Relaxed structures from a DFT study of interstitial H in amorphous In-Ga oxide (In:Ga = 3:1)

They can include metastable forms and reference structures, such as a clean host or a free molecule. Learned potentials proposed many of the starting structures, and made any amorphous part.

A periodic cell (Ga18HIn54O108, charge -1), relaxed in r2SCAN:
181
Lattice="13.2629 0 0 0 13.2629 0 0 0 13.2629" pbc="T T T"
Ga 2.102 3.349 0
O 4.365 10.02 0.127
O 1.482 1.382 0.229
O 5.185 7.446 0.411
O 12.408 12.668 0.413
O 10.528 8.659 0.455
Ga 7.188 1.447 0.574
O 8.903 0.88 0.675
O 3.996 12.652 0.814
H 12.665 10.214 0.888
O 0.611 4.094 0.981
O 7.698 9.067 0.969
In 7.363 4.756 1.104
In 11.964 5.059 1.121
O 9.584 11.291 1.08
In 2.596 10.826 1.157
O 1.356 9.106 1.285
In 10.251 2.254 1.444
In 4.007 6.066 1.477
In 9.088 7.523 1.512
In 5.65 9.18 1.615
O 6.344 11.4 1.644
O 2.972 2.93 1.716
O 1.987 6.541 1.653
O 5.493 4.697 1.843
In 11.219 10.042 1.959
O 6.313 1.392 2.213
O 10.598 6.22 2.156
Ga 12.821 12.622 2.212
O 8.577 3.464 2.262
O 1.36 12.197 2.286
In 1.738 1.375 2.426
O 11.438 3.552 2.426
In 8.152 10.711 2.586
In 5.136 12.857 2.639
In 4.718 3.048 2.807
In 1.442 4.656 2.807
O 7.866 6.278 2.783
In 0.645 7.828 2.83
O 12.994 1.038 2.882
O 4.609 7.686 3.054
O 9.618 9.166 3.07
O 3.541 10.47 3.091
O 11.418 11.865 3.097
O 10.053 1.39 3.4
O 3.393 0.523 3.451
O 3.411 4.818 3.569
In 9.647 5.049 3.563
O 13.251 5.976 3.585
O 12.442 9.146 3.574
O 6.667 9.352 3.577
In 7.917 2.156 3.897
O 1.013 3.023 4.045
In 6.517 7.193 4.03
Ga 10.162 12.889 4.014
Ga 3.526 8.837 4.077
O 8.572 12.031 4.119
In 12.098 2.402 4.192
In 2.403 11.995 4.167
O 1.749 8.572 4.43
O 5.801 2.588 4.494
O 5.75 12.086 4.465
In 10.703 8.778 4.815
O 11.076 4.136 4.939
O 8.385 3.973 5.001
O 5.796 5.436 5.045
Ga 5.967 10.333 5.01
O 10.086 6.729 5.07
O 0.558 11.575 5.073
Ga 3.964 5.291 5.233
Ga 0.259 9.713 5.309
In 12.241 5.831 5.517
O 10.964 0.08 5.618
O 4.492 9.368 5.565
O 8.298 1.149 5.667
O 3.508 6.939 5.863
O 6.965 7.666 6.007
O 12.748 7.809 5.972
In 7.124 12.738 5.985
O 2.729 1.457 6.06
In 1.449 3.132 6.125
Ga 6.971 4.522 6.092
O 11.812 10.24 6.052
O 3.144 11.883 6.07
In 4.756 1.979 6.168
O 12.696 2.363 6.264
O 3.604 3.935 6.444
O 0.927 5.233 6.546
In 1.539 7.372 6.525
O 9.438 9.191 6.462
O 6.929 10.678 6.52
In 12.431 12.227 6.635
In 9.912 3.976 6.678
In 8.851 7.146 6.772
O 1.401 9.442 6.886
Ga 9.72 0.61 6.991
In 5.133 7.779 6.995
Ga 2.462 0.007 7.065
O 5.524 0.325 7.057
O 6.246 3.267 7.259
O 8.214 5.169 7.362
O 11.23 5.409 7.381
In 3.087 10.407 7.535
Ga 8.533 10.484 7.515
O 8.677 12.406 7.474
O 0.706 0.101 7.715
O 9.452 2.339 7.852
In 11.474 9.342 7.938
O 5.34 6.045 8.122
O 11.207 0.236 8.194
In 12.648 1.845 8.272
O 1.211 3.079 8.324
O 4.661 9.329 8.323
In 4.535 4.082 8.395
Ga 1.258 5.065 8.508
O 1.942 6.858 8.518
O 10.047 7.556 8.468
O 12.558 11.124 8.566
O 3.092 12.402 8.606
O 7.517 9.102 8.77
O 4.027 2.025 8.865
In 7.668 2.98 8.868
Ga 11.589 6.37 8.929
O 9.861 10.39 8.916
In 4.966 0.096 9.066
O 12.562 7.982 9.055
O 6.388 11.8 9.342
O 12.948 5.116 9.423
Ga 6.031 10.006 9.401
In 0.988 12.148 9.505
O 1.989 10.2 9.584
O 2.899 4.577 9.692
Ga 8.867 8.256 9.711
In 10.927 12.025 9.794
O 6.705 1.341 9.861
O 6.039 4.014 10.024
In 6.226 6.106 9.964
In 1.186 8.216 9.951
In 2.35 2.485 10.086
O 12.215 2.15 10.27
O 8.106 6.598 10.275
O 8.929 3.593 10.469
O 1.663 0.609 10.702
In 7.625 12.894 10.702
O 11.077 6.284 10.757
O 9.612 0.239 10.896
O 12.732 12.541 10.924
O 5.292 9.516 11.015
In 10.365 2.311 11.125
O 4.591 6.609 11.063
In 3.287 10.518 11.204
O 4.333 12.357 11.208
Ga 3.052 5.591 11.256
O 1.373 6.39 11.306
O 9.554 8.624 11.303
In 5.71 2.463 11.475
In 12.894 4.937 11.485
In 9.36 5.369 11.526
O 1.045 3.327 11.649
O 13.254 9.01 11.697
O 2.769 8.526 11.765
O 10.747 11.097 11.831
O 3.699 2.232 11.874
In 13.198 1.182 12.004
In 11.446 7.996 11.961
O 7.516 11.267 11.97
Ga 4.591 8.18 12.109
In 2.978 0.261 12.429
O 6.395 0.522 12.444
In 12.939 11.016 12.417
O 11.041 4.223 12.483
O 1.834 11.472 12.492
In 8.984 10.004 12.718
O 11.234 1.544 12.874
O 3.24 4.876 12.938
In 5.67 11.749 12.889
O 6.975 3.115 13.027
In 10.312 12.818 13.022
O 12.663 6.573 13.092
In 1.282 7.638 13.072
O 8.483 6.033 13.252

A periodic cell (Ga18HIn54O108, charge -1), relaxed in HSE06:
181
Lattice="13.2629 0 0 0 13.2629 0 0 0 13.2629" pbc="T T T"
Ga 2.086 3.35 0.016
O 4.357 10.024 0.13
O 1.477 1.381 0.224
O 5.17 7.459 0.392
O 10.515 8.655 0.448
O 12.397 12.676 0.415
Ga 7.18 1.431 0.584
O 8.9 0.876 0.7
O 3.982 12.654 0.817
H 12.656 10.211 0.882
O 0.624 4.112 1.001
O 7.704 9.056 0.95
In 7.377 4.736 1.108
In 11.964 5.045 1.112
O 9.577 11.284 1.062
In 2.582 10.813 1.155
O 1.336 9.095 1.281
In 10.24 2.231 1.478
In 4.012 6.076 1.453
In 9.087 7.515 1.498
In 5.665 9.178 1.587
O 6.333 11.394 1.637
O 2.979 2.899 1.724
O 2.005 6.549 1.651
O 5.499 4.713 1.818
In 11.213 10.042 1.951
O 10.574 6.181 2.129
O 6.274 1.384 2.199
Ga 12.819 12.629 2.21
O 8.572 3.455 2.288
O 1.341 12.16 2.286
In 1.76 1.348 2.42
O 11.458 3.526 2.397
In 8.149 10.716 2.563
In 5.114 12.845 2.641
In 4.734 3.068 2.778
In 1.457 4.67 2.816
O 7.871 6.288 2.786
In 0.651 7.836 2.842
O 13.044 1.02 2.929
O 4.628 7.689 3.035
O 9.614 9.176 3.053
O 3.532 10.475 3.078
O 11.41 11.87 3.077
O 10.094 1.394 3.431
O 3.356 0.46 3.461
O 3.425 4.813 3.566
In 9.64 5.082 3.582
O 13.259 5.981 3.564
O 12.419 9.124 3.567
O 6.676 9.351 3.553
In 7.915 2.19 3.924
In 6.515 7.204 4.02
Ga 10.162 12.886 4.02
O 1.011 3.061 4.066
Ga 3.546 8.847 4.05
O 8.58 12.019 4.087
In 12.13 2.441 4.173
In 2.368 11.949 4.165
O 1.779 8.578 4.407
O 5.789 2.589 4.47
O 5.761 12.078 4.451
In 10.681 8.831 4.804
O 11.083 4.168 4.93
O 8.393 3.997 5.013
O 5.815 5.443 5.044
Ga 5.989 10.328 4.994
O 10.119 6.779 5.069
O 0.552 11.507 5.097
Ga 3.987 5.278 5.227
Ga 0.282 9.64 5.35
In 12.266 5.849 5.502
O 4.528 9.342 5.53
O 8.3 1.125 5.628
O 10.94 13.256 5.652
O 3.529 6.911 5.888
O 12.87 7.777 5.936
O 6.969 7.661 5.994
In 7.107 12.745 5.972
O 2.74 1.478 6.086
In 1.439 3.126 6.14
Ga 6.993 4.57 6.118
O 11.834 10.17 6.093
O 3.123 11.873 6.064
In 4.762 2.011 6.155
O 12.686 2.359 6.261
O 3.631 3.935 6.45
O 9.422 9.228 6.456
O 6.934 10.692 6.507
O 0.941 5.209 6.571
In 1.589 7.342 6.562
In 12.437 12.185 6.632
In 9.928 4.014 6.679
In 8.867 7.192 6.75
O 1.464 9.405 6.898
Ga 2.461 0.006 7.048
O 5.525 0.362 7.038
Ga 9.713 0.604 6.992
In 5.147 7.777 6.987
O 6.272 3.296 7.267
O 8.252 5.23 7.34
O 11.247 5.444 7.367
In 3.095 10.421 7.549
Ga 8.526 10.517 7.522
O 8.63 12.441 7.479
O 0.704 0.085 7.7
O 9.424 2.363 7.803
In 11.443 9.377 7.995
O 5.351 6.051 8.137
O 11.191 0.259 8.207
In 12.654 1.821 8.264
O 1.198 3.064 8.343
O 4.68 9.343 8.286
In 4.542 4.082 8.4
Ga 1.24 5.05 8.524
O 10.028 7.585 8.47
O 1.919 6.846 8.557
O 12.56 11.148 8.567
O 3.099 12.415 8.594
O 7.529 9.14 8.801
O 4.037 2.037 8.881
In 7.67 2.949 8.877
Ga 11.585 6.39 8.927
O 9.871 10.471 8.897
In 4.971 0.114 9.038
O 12.558 7.997 9.039
O 12.93 5.125 9.436
Ga 6.018 10.017 9.404
O 6.357 11.816 9.362
In 0.992 12.158 9.503
O 1.983 10.215 9.6
O 2.9 4.566 9.691
Ga 8.832 8.218 9.73
In 10.933 12.066 9.806
O 6.704 1.335 9.87
O 6.047 3.999 10.03
In 6.208 6.082 9.985
In 1.17 8.226 9.958
In 2.358 2.481 10.096
O 12.213 2.116 10.265
O 8.075 6.591 10.316
O 8.947 3.577 10.462
O 1.661 0.612 10.705
O 11.046 6.309 10.746
In 7.61 12.886 10.719
O 9.589 0.247 10.907
O 12.745 12.536 10.926
O 5.247 9.504 10.991
In 10.378 2.303 11.127
O 4.576 6.593 11.069
In 3.266 10.518 11.227
O 4.31 12.341 11.234
Ga 3.037 5.576 11.26
O 1.37 6.389 11.32
O 9.568 8.666 11.278
In 5.714 2.451 11.482
In 12.902 4.945 11.486
In 9.369 5.348 11.521
O 1.047 3.333 11.654
O 13.228 9.008 11.693
O 2.747 8.526 11.771
O 10.742 11.128 11.831
O 3.714 2.208 11.862
In 13.195 1.179 12.002
In 11.432 7.992 11.968
O 7.488 11.255 11.97
Ga 4.566 8.175 12.093
In 2.973 0.259 12.431
O 6.403 0.513 12.445
In 12.925 11.02 12.419
O 11.069 4.231 12.453
O 1.815 11.463 12.507
In 8.979 10.014 12.705
O 11.223 1.548 12.881
O 3.235 4.858 12.938
In 5.649 11.754 12.896
O 6.969 3.098 13.038
In 10.31 12.825 13.031
O 12.653 6.564 13.086
In 1.264 7.635 13.078
O 8.494 5.996 13.25

A periodic cell (Ga18HIn54O108, charge -1), relaxed in r2SCAN:
181
Lattice="13.2629 0 0 0 13.2629 0 0 0 13.2629" pbc="T T T"
Ga 2.105 3.33 -0.001
O 8.514 6.031 0.033
H 3.151 7.382 0.012
O 9.055 1.21 0.201
O 1.496 1.351 0.18
O 4.31 9.896 0.151
O 5.478 7.432 0.351
Ga 7.273 1.498 0.528
O 10.651 8.764 0.51
O 4.049 12.601 0.766
O 0.633 4.12 0.937
O 7.788 9.103 0.997
O 12.339 11.691 0.984
In 7.279 4.83 1.145
In 2.577 10.767 1.125
O 9.48 11.401 1.132
O 1.057 9.193 1.179
In 12.038 5.093 1.258
In 4.007 6.173 1.287
In 10.291 2.341 1.405
In 9.131 7.554 1.522
In 5.695 9.134 1.612
O 6.332 11.332 1.623
O 2.897 2.921 1.74
O 5.394 4.761 1.918
O 1.989 6.505 1.859
In 11.189 10.174 1.98
O 6.585 1.284 2.222
O 8.594 3.548 2.243
O 10.576 6.21 2.174
O 1.508 12.248 2.26
In 1.684 1.289 2.364
O 11.569 3.461 2.433
In 8.127 10.679 2.637
In 5.244 12.911 2.565
In 1.446 4.631 2.823
O 7.844 6.322 2.79
In 0.573 7.802 2.788
In 4.572 3.135 2.924
Ga 12.999 12.271 2.944
O 13 0.843 3.034
O 4.607 7.649 3.039
O 3.515 10.348 3.044
O 9.63 9.176 3.1
O 9.914 1.338 3.254
O 3.495 0.6 3.359
O 11.278 11.768 3.401
O 13.112 5.929 3.486
O 12.453 9.22 3.512
In 9.565 5.093 3.589
O 6.652 9.328 3.596
In 7.889 2.177 3.847
O 3.313 4.656 3.794
O 0.945 3.002 4.043
In 6.475 7.169 4.052
Ga 3.507 8.751 4.088
In 2.653 12.017 4.086
Ga 10.03 12.94 4.068
In 12.102 2.35 4.218
O 8.451 12.043 4.158
O 1.706 8.523 4.388
O 5.626 12.057 4.449
O 5.77 2.535 4.468
O 0.546 11.631 4.679
In 10.753 8.785 4.82
O 11.021 4.118 4.903
O 8.335 3.984 5.003
Ga 5.942 10.32 5.012
O 5.765 5.438 5.106
O 10.043 6.748 5.076
Ga 0.287 9.794 5.198
Ga 3.933 5.317 5.342
In 12.206 5.809 5.481
O 10.953 0.243 5.592
O 8.301 1.158 5.624
O 4.445 9.391 5.574
O 3.497 6.999 5.881
O 12.666 7.821 5.888
In 7.109 12.739 5.923
O 2.742 1.499 6.029
O 6.953 7.694 6.02
In 1.442 3.161 6.107
Ga 6.978 4.558 6.136
O 11.904 10.318 6.056
O 2.997 11.904 6.057
In 4.77 2.037 6.224
O 12.668 2.445 6.299
O 0.91 5.264 6.508
In 1.474 7.421 6.482
O 9.523 9.232 6.509
O 6.932 10.672 6.508
O 3.599 3.972 6.563
In 9.898 4.003 6.665
In 12.329 12.3 6.668
In 8.845 7.193 6.793
O 1.375 9.516 6.769
O 5.529 0.325 7.016
Ga 9.676 0.676 6.993
In 5.134 7.828 7.044
Ga 2.444 0.071 7.055
O 6.273 3.298 7.301
O 8.234 5.211 7.373
O 11.233 5.422 7.375
O 8.689 12.419 7.399
In 3.072 10.435 7.505
Ga 8.528 10.518 7.535
O 0.664 0.113 7.652
O 9.429 2.382 7.849
In 11.443 9.378 7.943
O 11.187 0.27 8.19
O 5.374 6.123 8.203
In 12.578 1.935 8.293
O 1.195 3.095 8.321
O 4.658 9.405 8.348
In 4.586 4.154 8.445
Ga 1.248 5.092 8.493
O 1.905 6.894 8.462
O 10.031 7.553 8.516
O 12.5 11.174 8.604
O 3.117 12.466 8.568
O 4.085 2.059 8.814
O 7.515 9.08 8.81
In 7.694 3.016 8.935
Ga 11.579 6.368 8.945
O 9.84 10.434 8.947
In 5.014 0.111 9.035
O 12.549 7.996 9.031
O 6.445 11.819 9.341
O 12.946 5.123 9.432
O 1.919 10.287 9.445
Ga 6.055 10.028 9.454
In 0.946 12.199 9.469
O 2.894 4.615 9.681
Ga 8.845 8.211 9.773
O 6.712 1.357 9.88
In 1.187 8.246 9.921
In 10.922 12.049 9.85
In 2.416 2.51 10.026
O 6.054 4.059 10.078
In 6.194 6.173 10.096
O 12.105 2.198 10.292
O 8.118 6.545 10.322
O 1.701 0.63 10.607
O 8.93 3.494 10.584
O 11.072 6.217 10.806
In 7.641 12.92 10.755
O 9.646 0.194 10.901
In 3.294 10.58 11.016
O 12.771 12.554 11.025
O 4.52 6.669 11.107
O 5.288 9.557 11.059
O 4.365 12.373 11.164
Ga 3.019 5.603 11.272
O 1.341 6.388 11.292
In 10.324 2.195 11.389
O 9.556 8.615 11.359
In 5.709 2.472 11.492
In 12.87 4.916 11.514
O 2.687 8.667 11.484
O 1.058 3.318 11.61
In 9.351 5.283 11.588
O 13.208 9 11.686
In 0.044 1.307 11.841
O 3.702 2.193 11.827
O 10.795 11.098 11.895
O 7.506 11.23 11.941
In 11.435 7.957 11.998
Ga 4.47 8.234 12.202
In 3.006 0.239 12.407
In 13.046 10.955 12.423
O 1.887 11.479 12.45
O 6.423 0.512 12.47
O 11.007 4.064 12.587
In 9.007 10.052 12.735
O 3.267 4.789 12.899
In 5.661 11.672 12.854
O 11.548 1.283 13.016
In 1.315 7.654 13.032
O 6.86 3.175 13.088
O 12.661 6.544 13.111
In 10.496 12.751 13.178

A periodic cell (Ga18HIn54O108, charge -1), relaxed in HSE06:
181
Lattice="13.2629 0 0 0 13.2629 0 0 0 13.2629" pbc="T T T"
Ga 2.074 3.338 0.036
O 8.52 6.003 0.023
O 4.301 9.913 0.137
O 9.071 1.197 0.212
O 1.505 1.348 0.169
O 5.445 7.463 0.34
Ga 7.286 1.469 0.534
O 10.646 8.762 0.506
O 4.041 12.622 0.772
O 12.312 11.674 0.928
O 0.64 4.14 0.984
O 7.8 9.089 0.985
In 7.303 4.808 1.142
In 2.564 10.753 1.116
O 9.475 11.392 1.116
In 12.017 5.06 1.225
O 1.066 9.168 1.174
In 4.001 6.196 1.28
In 10.268 2.303 1.449
In 9.142 7.548 1.513
In 5.707 9.142 1.586
O 6.324 11.318 1.616
O 2.898 2.873 1.769
O 5.404 4.785 1.87
O 1.996 6.522 1.869
In 11.2 10.184 1.965
O 10.553 6.16 2.142
O 6.631 1.224 2.229
In 1.75 1.189 2.316
O 8.596 3.54 2.257
O 1.476 12.197 2.268
O 11.591 3.418 2.403
In 8.134 10.671 2.617
In 5.248 12.897 2.574
O 7.853 6.324 2.789
In 0.584 7.823 2.803
In 4.564 3.22 2.914
In 1.434 4.674 2.851
O 4.626 7.649 3.026
O 3.512 10.338 3.022
O 13.113 0.856 3.14
O 9.65 9.185 3.081
Ga 13.023 12.281 3.053
O 9.9 1.319 3.27
O 3.477 0.499 3.378
O 11.288 11.8 3.364
O 13.11 5.97 3.493
O 12.449 9.231 3.511
In 9.557 5.109 3.601
O 6.67 9.318 3.57
In 7.88 2.17 3.847
O 3.326 4.719 3.771
In 6.479 7.174 4.04
O 0.932 3.132 4.132
Ga 3.524 8.75 4.065
In 2.65 11.95 4.098
Ga 10.02 12.93 4.084
In 12.175 2.421 4.217
O 8.471 11.993 4.157
O 5.736 2.532 4.425
O 1.731 8.527 4.386
O 5.654 12.034 4.44
O 0.561 11.588 4.712
In 10.751 8.824 4.81
O 11.03 4.152 4.894
O 8.339 3.976 4.997
Ga 5.973 10.299 4.997
O 5.779 5.439 5.096
O 10.072 6.787 5.064
Ga 0.292 9.746 5.238
Ga 3.949 5.322 5.343
In 12.219 5.843 5.476
O 4.483 9.36 5.534
O 10.929 0.178 5.623
O 8.289 1.126 5.592
O 3.505 6.983 5.918
O 12.733 7.836 5.864
In 7.097 12.728 5.918
O 6.958 7.685 6.007
O 2.74 1.522 6.059
Ga 6.996 4.573 6.136
O 11.914 10.307 6.083
O 3.002 11.893 6.067
In 4.769 2.055 6.199
In 1.433 3.174 6.163
O 12.648 2.449 6.322
In 1.503 7.412 6.513
O 9.53 9.246 6.503
O 6.946 10.669 6.498
O 3.619 3.974 6.555
O 0.912 5.276 6.554
In 9.914 4.025 6.658
In 12.309 12.288 6.707
In 8.861 7.218 6.768
O 1.416 9.497 6.784
Ga 2.438 0.068 7.04
O 5.532 0.358 6.996
Ga 9.66 0.671 6.991
In 5.146 7.824 7.033
O 6.286 3.315 7.298
O 8.263 5.248 7.33
O 11.235 5.455 7.359
O 8.652 12.438 7.41
In 3.069 10.45 7.535
Ga 8.531 10.533 7.534
O 0.66 0.102 7.648
O 9.399 2.399 7.805
In 11.426 9.404 7.971
O 11.175 0.283 8.199
O 5.372 6.123 8.209
In 12.578 1.921 8.3
O 4.672 9.416 8.303
O 1.181 3.098 8.354
In 4.588 4.149 8.443
Ga 1.236 5.106 8.522
O 1.888 6.906 8.499
O 10.008 7.569 8.515
O 12.5 11.192 8.619
O 3.119 12.486 8.562
O 4.083 2.072 8.819
O 7.525 9.116 8.832
In 7.691 2.984 8.938
Ga 11.567 6.392 8.938
O 9.854 10.484 8.92
In 5.013 0.133 9.004
O 12.541 8.014 9.016
O 12.923 5.139 9.438
Ga 6.04 10.04 9.445
O 6.407 11.836 9.351
O 1.918 10.309 9.467
In 0.948 12.213 9.471
O 2.896 4.612 9.689
Ga 8.819 8.189 9.784
O 6.704 1.352 9.886
In 1.17 8.258 9.934
In 10.913 12.078 9.856
In 2.425 2.515 10.042
O 6.06 4.044 10.074
In 6.174 6.15 10.097
O 12.1 2.178 10.288
O 8.085 6.544 10.344
O 1.692 0.642 10.61
O 8.94 3.485 10.577
O 11.045 6.242 10.794
In 7.626 12.907 10.758
O 9.611 0.218 10.862
O 5.245 9.537 11.021
In 3.278 10.577 11.048
O 12.776 12.554 11.02
O 4.514 6.646 11.117
O 4.349 12.355 11.185
Ga 3.007 5.592 11.291
O 1.332 6.379 11.3
O 9.555 8.638 11.346
In 10.328 2.183 11.388
In 5.724 2.463 11.499
In 12.862 4.923 11.501
O 2.662 8.666 11.49
O 1.046 3.32 11.633
In 9.352 5.275 11.571
O 13.181 8.997 11.684
In 0.042 1.31 11.837
O 3.728 2.168 11.8
O 10.759 11.13 11.869
O 7.472 11.219 11.939
In 11.417 7.954 12.006
Ga 4.452 8.232 12.179
In 3.012 0.24 12.394
In 13.037 10.953 12.395
O 6.435 0.503 12.468
O 11.035 4.078 12.546
O 1.872 11.477 12.461
In 8.995 10.063 12.722
O 3.253 4.764 12.913
In 5.644 11.691 12.864
O 11.546 1.277 13.001
In 1.297 7.635 13.037
O 6.861 3.146 13.104
O 12.647 6.529 13.099
H 3.125 7.318 13.223
In 10.528 12.736 13.198

A periodic cell (Ga18HIn54O108, charge -1), relaxed in r2SCAN:
181
Lattice="13.2629 0 0 0 13.2629 0 0 0 13.2629" pbc="T T T"
Ga 2.182 3.342 0.044
O 4.405 10.038 0.109
O 1.48 1.351 0.197
O 5.168 7.485 0.449
O 10.742 8.665 0.392
O 9.022 0.932 0.519
Ga 7.294 1.47 0.56
H 11.992 7.626 0.8
O 4.072 12.688 0.809
In 11.971 4.938 0.868
O 12.814 7.082 0.925
O 7.73 9.066 0.994
O 12.336 11.724 0.999
O 0.76 4.142 1.05
In 7.39 4.775 1.143
O 9.513 11.287 1.097
O 1.128 9.426 1.218
In 2.666 10.881 1.155
In 10.271 2.358 1.373
In 4.035 6.053 1.517
In 9.141 7.521 1.451
O 3.068 2.78 1.656
O 2.097 6.759 1.688
In 5.637 9.198 1.659
O 6.383 11.391 1.652
O 5.522 4.694 1.913
In 11.211 10.155 1.942
O 10.56 6.078 1.971
O 6.471 1.396 2.233
O 8.598 3.492 2.29
O 1.56 12.324 2.29
In 1.732 1.327 2.391
O 11.594 3.535 2.387
In 8.16 10.671 2.645
In 5.269 12.923 2.615
In 4.708 3.023 2.833
O 7.92 6.309 2.799
In 0.553 7.866 2.759
In 1.354 4.74 2.916
Ga 13.018 12.322 2.93
O 13.034 0.891 3.026
O 9.667 9.135 3.041
O 4.641 7.651 3.108
O 3.61 10.371 3.055
O 10.044 1.417 3.373
O 11.295 11.784 3.367
O 3.556 0.637 3.452
O 3.372 4.813 3.538
In 9.682 5.058 3.533
O 12.447 9.24 3.576
O 6.68 9.348 3.594
In 7.935 2.166 3.881
O 0.13 6.119 3.888
In 6.55 7.176 4.035
O 0.998 3.036 4.069
Ga 3.499 8.76 4.104
In 2.699 12.05 4.122
O 8.464 12.094 4.114
Ga 10.072 12.955 4.082
In 12.106 2.396 4.169
O 1.68 8.636 4.39
O 5.809 2.632 4.521
O 5.623 12.057 4.49
O 0.58 11.715 4.663
In 10.757 8.793 4.816
O 11.067 4.141 4.932
O 8.37 3.986 4.981
O 10.099 6.731 5.049
Ga 5.952 10.311 5.018
O 5.743 5.488 5.099
Ga 3.904 5.321 5.205
Ga 0.325 9.927 5.18
In 12.182 5.822 5.644
O 4.457 9.378 5.575
O 10.904 0.143 5.683
O 8.267 1.145 5.661
O 3.42 6.983 5.819
Ga 6.935 4.489 6.05
O 6.968 7.712 6.008
O 11.929 10.367 6.037
In 7.091 12.733 5.972
O 2.689 1.461 6.064
O 2.976 11.862 6.102
In 4.719 1.986 6.162
In 1.404 3.141 6.155
O 12.65 2.391 6.301
O 12.513 7.827 6.251
O 3.552 3.965 6.423
In 1.422 7.442 6.458
O 9.538 9.194 6.484
O 6.976 10.666 6.484
In 9.859 3.959 6.649
O 0.9 5.271 6.601
In 8.848 7.139 6.746
O 1.329 9.539 6.796
In 12.324 12.304 6.763
O 5.472 0.304 7.025
Ga 9.661 0.635 7.044
In 5.106 7.779 6.966
Ga 2.414 0.034 7.094
O 6.21 3.275 7.258
O 8.17 5.173 7.323
O 11.174 5.331 7.491
Ga 8.569 10.492 7.525
O 8.642 12.416 7.494
In 3.042 10.394 7.562
O 0.653 0.113 7.727
O 9.418 2.343 7.845
In 11.526 9.299 7.873
O 5.263 6.094 8.15
O 11.183 0.252 8.282
In 12.554 1.938 8.326
O 4.648 9.345 8.303
O 1.151 3.123 8.365
In 4.505 4.123 8.362
Ga 1.226 5.134 8.514
O 1.797 6.987 8.498
O 9.976 7.5 8.509
O 12.572 11.116 8.643
O 3.079 12.408 8.612
O 7.512 9.121 8.73
O 4.009 2.05 8.761
In 7.643 3.018 8.865
O 9.933 10.401 8.875
In 4.968 0.115 9.053
Ga 11.456 6.326 9.055
O 6.391 11.813 9.315
O 12.329 8.066 9.426
Ga 6.029 10.024 9.368
O 12.948 5.239 9.484
In 0.978 12.168 9.539
O 1.967 10.2 9.584
O 2.854 4.675 9.683
Ga 8.72 8.138 9.704
O 6.692 1.342 9.848
In 10.956 11.979 9.877
In 2.412 2.52 10.042
O 5.974 4.021 10.023
In 6.111 6.112 10.018
In 1.149 8.231 10.032
O 12.108 2.3 10.341
O 8.027 6.496 10.26
O 8.91 3.514 10.448
O 1.695 0.638 10.629
In 7.636 12.904 10.69
O 10.964 6.239 10.947
O 9.646 0.143 10.977
O 5.29 9.506 10.976
O 4.504 6.664 11.107
In 3.347 10.56 11.136
O 12.775 12.537 11.074
O 4.376 12.401 11.184
Ga 2.994 5.61 11.318
O 9.339 8.655 11.292
In 10.265 2.2 11.352
In 5.758 2.474 11.496
In 12.94 4.868 11.508
O 1.309 6.443 11.472
In 11.336 8.309 11.537
O 1.17 3.309 11.639
In 9.21 5.245 11.618
O 3.745 2.228 11.82
O 2.757 8.606 11.778
O 0.007 9.01 11.802
In 0.035 1.315 11.872
O 10.829 10.965 11.874
O 7.478 11.253 11.921
Ga 4.581 8.236 12.155
In 3.021 0.294 12.42
O 6.454 0.539 12.457
In 13.141 10.985 12.514
O 1.941 11.535 12.457
In 8.913 10.035 12.738
O 10.287 3.77 12.873
In 5.697 11.78 12.897
O 11.504 1.259 12.986
O 3.289 4.872 12.968
O 6.984 3.142 13.051
In 10.478 12.705 13.143
O 8.3 6.157 13.216
In 1.347 7.788 13.167
